Relaxed point defects in Ba3LaV3O12 (Cm)

Each is one defect in a periodic cell, named by the atoms that it adds and removes. Nearby atoms may have rearranged, and its site needn't be the most stable one. Unless it was free, the lattice is the bulk crystal's, which may come from another functional.

One La vacancy (Ba12La3O48V12, net moment 1 μB), relaxed in r2SCAN:
75
Lattice="0.6704 5.6597 -9.4992 -1.3409 0 18.9983 10.9811 -2.8299 0.0755" pbc="T T T"
Ba 11.449 2.876 -9.391
V 3.483 4.768 -6.759
V 9.716 2.913 -6.375
O 8.079 2.937 -5.861
O 3.117 4.319 -5.172
O 10.728 2.782 -5.028
O 6.238 1.458 -4.06
O 0.974 3.022 -3.623
La 4.138 2.763 -3.412
Ba 8.277 2.901 -3.181
V 10.343 0.064 -3.026
O 10.05 1.374 -1.972
O 6.829 -0.235 -1.838
O 2.582 1.806 -1.6
O 5.454 2.854 -1.058
O 2.032 4.521 -1.055
V 2.003 2.939 -0.433
O 8.16 2.976 -0.426
Ba 4.368 0.434 -0.116
Ba 8.652 0.116 0.03
O 0.441 2.625 0.199
V 6.591 2.93 0.244
O 3.048 2.893 0.881
O 6.48 1.474 1.136
O 6.536 -1.312 1.177
O 9.828 1.583 2.066
O 9.443 -1.372 2.19
O 1.617 0.142 2.173
O 4.317 -0.152 2.611
Ba 0.855 2.794 2.841
V 9.119 2.745 3.104
La 6.597 -0.012 3.428
O 7.603 2.195 3.665
O 2.419 4.447 4.115
O 5.352 1.229 5.164
O 8.289 -0.145 5.292
O 5.476 -1.404 5.428
O 0.185 2.805 5.465
Ba 0.961 0.199 6.188
V 5.066 0.018 6.308
V 9.655 -0.011 6.33
Ba 7.429 2.787 6.253
O 3.467 -0.33 6.822
O 9.518 1.383 7.305
O 9.622 -1.342 7.395
O 6.049 0.286 7.666
O 4.872 2.866 8.018
O 1.642 1.702 8.702
O 1.416 4.504 8.723
O 7.434 2.881 9.048
O 4.047 3.148 9.021
Ba 7.878 0.043 9.467
Ba -0.671 0.147 9.543
Ba 3.531 -0.129 9.626
V 1.266 3.065 9.591
V 5.891 2.946 9.757
O -0.371 2.929 10.013
O 5.736 1.53 10.626
O 5.717 -1.294 10.655
O 2.125 3.306 11.177
O 1.16 0.274 11.418
O 8.567 1.508 11.651
O 8.351 -1.415 11.766
O 3.778 0.287 12.309
V 2.133 0.208 12.81
La 6.071 0.266 12.833
Ba -0.58 2.736 12.818
O 9.456 -2.605 13.928
O 1.681 1.477 13.914
O 5.099 -1.164 14.55
O 7.904 0.15 14.623
Ba 0.322 -0.242 15.686
V 4.594 -0.044 15.732
O 2.964 0.116 16.182
O 8.755 -1.365 16.867

Mo in place of one V atom (Ba12La4MoO48V11, charge +1), loosely relaxed in r2SCAN:
76
Lattice="0.6704 -5.6597 -9.4992 -0.6704 -5.6597 9.4992 -10.9811 -2.8299 -0.0755" pbc="T T T"
O -3.932 -7.134 -8.494
O -8.543 -8.483 -7.636
O -1.265 -7.185 -7.323
O -5.8 -8.636 -6.855
V -1.211 -5.632 -6.538
Mo -7.447 -8.506 -6.268
O -2.775 -5.219 -5.976
O -7.763 -7.039 -5.315
O -7.924 -9.84 -5.191
O -0.128 -5.773 -5.241
O -4.643 -7.328 -4.576
O -1.667 -8.403 -4.542
O -4.889 -4.28 -4.206
O -5.269 -10.021 -4.061
O -10.092 -5.701 -4.028
O -9.875 -11.405 -3.831
V -5.136 -8.456 -3.375
La -6.816 -5.54 -3.446
Ba -9.491 -8.394 -3.309
Ba -2.763 -5.745 -3.333
V -0.694 -2.811 -3.297
V -0.534 -8.478 -3.234
O -6.668 -7.913 -2.78
O -0.7 -7.085 -2.254
O -0.849 -4.177 -2.261
O -0.846 -9.844 -2.248
O -3.956 -8.488 -2.168
O -4.018 -2.612 -2.061
O -8.384 -4.692 -1.718
O -8.347 -10.232 -1.624
O -5.431 -5.471 -1.365
O -5.517 -11.306 -1.255
O -8.754 -12.951 -1.105
O -8.868 -7.352 -0.915
O -2.777 -5.745 -0.595
O -2.811 -11.36 -0.525
V -8.888 -11.376 -0.413
V -8.887 -5.718 -0.383
Ba -2.288 -2.812 -0.206
Ba -0.048 -11.287 -0.065
Ba -2.351 -8.506 -0.146
Ba -6.608 -2.992 -0.141
Ba -6.722 -8.636 -0.005
V -4.381 -5.662 0.014
Ba -0.079 -5.652 0.014
V -4.42 -11.352 0.085
O -10.524 -11.15 0.125
O -10.493 -5.422 0.223
O -7.914 -11.243 0.94
O -4.628 -7.11 0.904
O -7.798 -5.491 0.862
O -4.513 -9.894 1.006
O -4.433 -4.231 0.968
O -1.317 -10.072 1.891
O -1.557 -4.393 1.867
O -9.286 -8.539 1.998
O -2.006 -7.194 2.226
O -6.568 -8.528 2.69
Ba -10.414 -11.157 2.845
Ba -10.586 -5.742 2.976
V -2 -5.633 2.975
La -4.013 -2.822 3.048
La -4.231 -8.536 3.11
V -8.167 -8.479 3.285
O -3.526 -5.19 3.622
O -8.53 -7.085 4.237
O -0.789 -5.621 4.157
O -8.512 -9.823 4.328
O -2.625 -8.429 5.022
O -5.416 -7.174 5
Ba -10.207 -8.563 6.11
V -5.715 -8.426 6.112
La -7.726 -5.782 6.117
Ba -3.596 -5.616 6.27
O -7.351 -8.253 6.64
O -1.477 -7.079 7.202

Mo in place of one V atom (Ba12La4MoO48V11, charge -1), loosely relaxed in r2SCAN:
76
Lattice="0.6704 -5.6597 -9.4992 -0.6704 -5.6597 9.4992 -10.9811 -2.8299 -0.0755" pbc="T T T"
O -3.852 -7.2 -8.506
O -0.784 -7.052 -7.453
O -8.745 -8.454 -7.422
O -5.98 -8.458 -6.949
V -1.239 -5.688 -6.513
V -7.527 -8.43 -6.231
La -3.733 -8.261 -6.246
O -2.882 -5.873 -6.051
O -7.822 -7.041 -5.261
O -7.804 -9.781 -5.173
O -0.322 -5.628 -5.086
O -4.929 -7.079 -4.493
O -4.777 -9.793 -4.428
O -4.791 -4.152 -4.365
O -2.042 -8.464 -4.343
O -10.126 -11.339 -4.08
O -10.101 -5.681 -4.065
La -6.754 -5.532 -3.606
Ba -2.764 -5.627 -3.371
V -0.671 -8.456 -3.262
Ba -9.44 -8.441 -3.335
V -0.675 -2.81 -3.295
Mo -5.2 -8.435 -3.173
O -6.772 -7.68 -2.59
O -0.759 -7.069 -2.258
O -0.79 -9.819 -2.215
O -0.808 -4.164 -2.244
O -3.956 -2.796 -2.041
O -8.303 -10.416 -1.791
O -8.367 -4.809 -1.793
O -4.332 -9.013 -1.729
O -5.381 -5.44 -1.31
O -5.544 -11.517 -1.243
O -8.907 -7.464 -0.877
O -2.804 -11.392 -0.562
O -2.754 -5.727 -0.574
V -8.855 -11.445 -0.488
V -8.897 -5.798 -0.459
Ba -2.359 -8.541 -0.149
Ba -6.591 -3.062 -0.124
Ba -2.294 -2.838 -0.09
Ba -0.099 -11.304 0.041
O -10.488 -11.185 0.044
Ba -6.728 -8.721 0.019
V -4.413 -11.406 0.064
V -4.353 -5.666 0.054
Ba -0.115 -5.679 0.057
O -10.506 -5.465 0.099
O -7.875 -5.53 0.849
O -7.913 -11.149 0.872
O -4.574 -7.171 0.906
O -4.553 -9.994 1.041
O -4.442 -4.286 1.057
O -1.584 -9.944 2.022
O -9.291 -8.368 2.022
O -1.53 -7.097 2.037
O -1.513 -4.325 2.043
O -6.554 -8.429 2.697
Ba -10.323 -11.306 2.805
Ba -10.276 -5.617 2.814
V -1.914 -5.712 2.985
La -4.25 -8.265 3.124
V -8.163 -8.406 3.294
O -3.567 -5.886 3.432
O -8.544 -9.788 4.259
O -8.464 -7.046 4.305
O -1.002 -5.696 4.413
O -2.652 -8.493 5.037
O -5.446 -7.051 5.139
La -7.308 -5.537 5.897
Ba -10.141 -8.471 6.145
V -5.676 -8.437 6.144
Ba -3.412 -5.599 6.166
O -7.305 -8.437 6.65
O -1.436 -7.081 7.21
O -9.453 -7.446 8.549

Mo in place of one V atom (Ba12La4MoO48V11, atomic moments summing to 0.9 μB), loosely relaxed in r2SCAN:
76
Lattice="0.6704 -5.6597 -9.4992 -0.6704 -5.6597 9.4992 -10.9811 -2.8299 -0.0755" pbc="T T T"
O -3.904 -7.136 -8.559
O -8.828 -8.534 -7.449
O -1.269 -7.195 -7.273
O -5.745 -8.549 -6.862
V -1.283 -5.642 -6.492
Mo -7.449 -8.484 -6.308
O -2.875 -5.249 -5.984
O -7.815 -7.015 -5.215
O -7.851 -9.851 -5.1
O -0.304 -5.741 -5.115
O -1.891 -8.459 -4.434
O -4.732 -7.132 -4.44
O -4.922 -4.202 -4.256
O -5.019 -9.899 -4.187
O -10.012 -11.38 -3.962
O -10.098 -5.686 -4.023
La -6.797 -5.633 -3.56
Ba -9.463 -8.443 -3.343
V -5.07 -8.404 -3.336
Ba -2.77 -5.647 -3.3
V -0.684 -2.802 -3.277
V -0.615 -8.466 -3.247
O -6.654 -8.068 -2.757
O -0.725 -7.071 -2.257
O -0.805 -9.82 -2.211
O -0.824 -4.154 -2.223
O -3.959 -8.414 -2.068
O -4.036 -2.735 -2.018
O -8.33 -4.747 -1.77
O -8.328 -10.37 -1.694
O -5.464 -11.233 -1.31
O -5.408 -5.542 -1.335
O -8.815 -7.388 -0.907
O -2.775 -11.364 -0.564
O -2.742 -5.743 -0.563
V -8.861 -11.445 -0.419
V -8.865 -5.735 -0.429
Ba -6.562 -3.04 -0.153
Ba -2.289 -2.828 -0.161
Ba -2.305 -8.505 -0.122
V -4.384 -11.346 0.041
Ba -0.081 -11.301 -0.009
Ba -6.67 -8.704 -0.04
V -4.351 -5.694 0.035
Ba -0.051 -5.667 0.025
O -10.485 -11.16 0.131
O -10.488 -5.443 0.129
O -7.864 -11.25 0.915
O -4.587 -7.138 0.941
O -7.852 -5.434 0.875
O -4.473 -9.91 1
O -4.416 -4.252 0.977
O -1.41 -4.377 1.937
O -1.388 -10.062 1.958
O -9.302 -8.535 2.016
O -1.868 -7.166 2.185
O -6.563 -8.53 2.669
Ba -10.376 -11.226 2.861
Ba -10.413 -5.626 2.892
V -1.952 -5.635 2.984
La -4.25 -8.565 3.133
La -4.096 -2.866 3.091
V -8.162 -8.476 3.281
O -3.543 -5.249 3.508
O -8.495 -7.07 4.223
O -8.51 -9.803 4.335
O -0.946 -5.688 4.342
O -2.649 -8.45 5.058
O -5.409 -7.097 5.077
La -7.543 -5.661 5.971
Ba -10.155 -8.508 6.134
V -5.733 -8.395 6.144
Ba -3.466 -5.587 6.191
O -7.352 -8.155 6.666
O -1.454 -7.069 7.219
O -9.468 -7.417 8.533

Mo in place of one V atom (Ba12La4MoO48V11, charge +1), loosely relaxed in HSE06:
76
Lattice="0.6704 -5.6597 -9.4992 -0.6704 -5.6597 9.4992 -10.9811 -2.8299 -0.0755" pbc="T T T"
O -3.929 -7.119 -8.494
O -8.526 -8.488 -7.612
O -1.254 -7.179 -7.316
O -5.814 -8.625 -6.841
V -1.196 -5.632 -6.541
Mo -7.445 -8.502 -6.256
O -2.75 -5.216 -5.981
O -7.756 -7.047 -5.312
O -0.126 -5.765 -5.252
O -7.911 -9.829 -5.189
O -4.653 -7.329 -4.552
O -1.69 -8.396 -4.525
O -4.899 -4.273 -4.175
O -5.271 -10.007 -4.03
O -10.123 -5.703 -4.049
O -9.911 -11.409 -3.855
V -5.137 -8.446 -3.355
La -6.801 -5.543 -3.433
Ba -9.498 -8.405 -3.322
Ba -2.767 -5.744 -3.338
V -0.703 -2.811 -3.308
V -0.548 -8.48 -3.241
O -6.656 -7.899 -2.767
O -0.851 -9.836 -2.255
O -0.698 -7.091 -2.269
O -0.854 -4.168 -2.279
O -3.969 -8.48 -2.16
O -4.014 -2.619 -2.063
O -8.375 -4.713 -1.728
O -8.339 -10.265 -1.64
O -5.429 -5.47 -1.342
O -5.512 -11.31 -1.238
O -8.764 -12.959 -1.107
O -8.873 -7.35 -0.936
O -2.783 -5.74 -0.593
O -2.826 -11.355 -0.529
V -8.889 -11.39 -0.43
V -8.891 -5.726 -0.404
Ba -2.364 -8.499 -0.15
Ba -2.292 -2.808 -0.213
Ba -0.047 -11.286 -0.064
Ba -6.607 -3.002 -0.129
Ba -6.728 -8.642 0.012
V -4.374 -5.659 0.016
Ba -0.077 -5.653 0.006
V -4.42 -11.348 0.086
O -10.51 -11.141 0.112
O -10.484 -5.415 0.197
O -7.82 -5.505 0.834
O -7.93 -11.257 0.911
O -4.63 -7.095 0.898
O -4.519 -9.897 0.999
O -4.433 -4.232 0.96
O -1.305 -10.079 1.895
O -1.527 -4.393 1.871
O -9.263 -8.546 2.019
O -2.005 -7.176 2.226
O -6.577 -8.538 2.705
Ba -10.406 -11.157 2.836
Ba -10.566 -5.743 2.963
V -1.992 -5.623 2.97
La -4.026 -2.817 3.043
La -4.239 -8.553 3.11
V -8.163 -8.488 3.302
O -3.508 -5.165 3.607
O -8.521 -7.1 4.247
O -0.806 -5.627 4.16
O -8.512 -9.824 4.337
O -2.635 -8.432 5.032
O -5.426 -7.176 5.028
Ba -10.21 -8.568 6.103
V -5.713 -8.421 6.132
La -7.702 -5.786 6.108
Ba -3.597 -5.613 6.265
O -7.335 -8.241 6.661
O -1.477 -7.084 7.181

Mo in place of one V atom (Ba12La4MoO48V11, atomic moments summing to 0.9 μB), loosely relaxed in HSE06:
76
Lattice="0.6704 -5.6597 -9.4992 -0.6704 -5.6597 9.4992 -10.9811 -2.8299 -0.0755" pbc="T T T"
O -3.901 -7.122 -8.562
O -8.806 -8.528 -7.427
O -1.259 -7.181 -7.266
O -5.77 -8.548 -6.857
V -1.277 -5.638 -6.488
Mo -7.452 -8.486 -6.291
O -2.859 -5.246 -5.988
O -7.811 -7.03 -5.199
O -7.847 -9.844 -5.088
O -0.309 -5.73 -5.12
O -1.909 -8.454 -4.424
O -4.753 -7.129 -4.412
O -5.027 -9.89 -4.156
O -4.938 -4.2 -4.227
O -10.053 -11.387 -3.991
O -10.128 -5.69 -4.048
La -6.789 -5.646 -3.561
Ba -9.468 -8.455 -3.352
V -0.628 -8.469 -3.257
V -5.074 -8.397 -3.315
Ba -2.77 -5.651 -3.303
V -0.689 -2.803 -3.286
O -6.642 -8.068 -2.734
O -0.722 -7.082 -2.274
O -0.811 -9.812 -2.223
O -0.828 -4.145 -2.238
O -3.964 -8.408 -2.07
O -4.042 -2.729 -2.025
O -8.331 -4.768 -1.779
O -8.327 -10.397 -1.705
O -5.451 -11.233 -1.287
O -5.408 -5.537 -1.314
O -8.816 -7.382 -0.922
O -2.778 -11.358 -0.56
O -2.753 -5.738 -0.559
V -8.866 -11.456 -0.438
V -8.869 -5.739 -0.446
Ba -6.564 -3.047 -0.152
Ba -2.291 -2.823 -0.168
Ba -2.312 -8.493 -0.122
V -4.373 -11.342 0.045
Ba -0.076 -11.296 -0.002
Ba -6.679 -8.719 -0.025
V -4.351 -5.689 0.035
Ba -0.043 -5.667 0.02
O -10.473 -11.154 0.123
O -10.475 -5.433 0.114
O -7.871 -5.438 0.847
O -7.881 -11.267 0.884
O -4.592 -7.122 0.938
O -4.476 -9.911 0.992
O -4.425 -4.249 0.964
O -1.384 -4.381 1.94
O -1.378 -10.067 1.97
O -9.267 -8.542 2.026
O -1.858 -7.147 2.197
O -6.568 -8.537 2.684
Ba -10.352 -11.236 2.855
Ba -10.389 -5.626 2.883
V -1.936 -5.623 2.986
La -4.255 -8.582 3.132
La -4.117 -2.872 3.088
V -8.155 -8.482 3.292
O -3.515 -5.226 3.503
O -8.489 -7.083 4.224
O -8.506 -9.803 4.337
O -0.942 -5.681 4.336
O -2.657 -8.451 5.071
O -5.424 -7.099 5.095
La -7.527 -5.666 5.964
Ba -10.155 -8.516 6.124
V -5.736 -8.391 6.156
Ba -3.467 -5.586 6.19
O -7.34 -8.147 6.679
O -1.449 -7.077 7.201
O -9.476 -7.417 8.516
